LaMo2B2N (I4/mmm)

LaMo2B2N was derived from LaIr2B2N (I4/mmm; itself a constructed crystal) by replacing Ir by Mo.

The geometry is from r2SCAN (our DFT code, 500 eV cutoff) under symmetry constraints. Values from PBEsol (our DFT code) follow a separate relaxation.

Computing times, on virtual CPUs of a shared Intel Xeon server
Method | k-points | One run
r2SCAN (our DFT code) | 10×10×10 | 68 s on 1 CPU
PBEsol (our DFT code) | 10×10×10 | 44 s on 1 CPU
LAK (VASP) | 10×10×10 | not given
r2SCAN-L (VASP) | 10×10×10 | not given
HSE06 (our DFT code) | 8×8×8 | 60 s on 4 CPUs
PBEsol+DMFT (w2dynamics) | 12×12×12 | not given
One run is the wall time to compute the 6-atom cell from scratch, at fixed geometry with those k-points, plus any analysis of its bands, orbitals and charges, which differs between methods. DMFT's k-points and times are for primitive cells, which can have fewer atoms, and one run covers its bands and all the iterations of its loop.

The cell's proportions changed by 23% as it relaxed. The plasma energy is the unscreened one, from the bands' slopes on the Fermi surface, which was sampled on a fine grid of its own, and not on the k-mesh. It is not the plasmon's energy, which is shifted by transitions between bands. Among metals that have been measured, Drude fits to optical data mostly come within 10% of such values for simple and noble metals. They are up to about 40% lower for transition metals and their compounds, and lower still for strongly correlated ones. The mean over directions is a root mean square. The product ρλ of resistivity and mean free path follows from the Fermi surface alone, which was sampled on a fine grid of its own, and not on the k-mesh. It assumes one mean free path λ for all electrons, and gives neither ρ nor λ by itself. The smaller it is, the less resistivity a thin film's or wire's surfaces add. As a guide to real films it is rough: among metals that have been measured, fits to resistivity against thickness match it for some, and are larger for most, at times tenfold. The mean over directions is a harmonic one.

Formation energy (eV/atom): r2SCAN gives −0.582, PBEsol gives −0.570
Volume per atom (Å³): r2SCAN gives 13.62, PBEsol gives 13.29
Drude plasma energy (mean over directions), in eV: r2SCAN gives 5.32, PBEsol gives 5.36
Resistivity times mean free path, ρλ (mean over directions), in 10⁻¹⁶ Ω m²: r2SCAN gives 12.2, PBEsol gives 11.7

It has no band gap in r2SCAN. It has none in HSE06 either. Dynamical mean-field theory (PBEsol+DMFT in w2dynamics; U = 3.7 eV and J = 0.53 eV on Mo d; a static U of 6 eV on N p; no 4f states) describes the paramagnet at 600 K. Such results depend on U and J, and some true Mott insulators stay metals. The paramagnet is a Fermi liquid. It has a mass enhancement of 1.1 and no large unscreened d moment.

At 0 K, PBEsol finds it unstable against strain.

The crystal is tetragonal (I4/mmm). Its primitive cell in JSON:
{"lattice_angstrom": [[-3.7057, 0.0, 0.0], [0.0, 3.7057, 0.0], [1.8529, -1.8529, -5.951]], "species": ["B", "B", "N", "La", "Mo", "Mo"], "fractional": [[0.6204, 0.6204, 0.2408], [0.3796, 0.3796, 0.7592], [0.5, 0.5, 0.0], [0.0, 0.0, 0.0], [0.75, 0.25, 0.5], [0.25, 0.75, 0.5]]}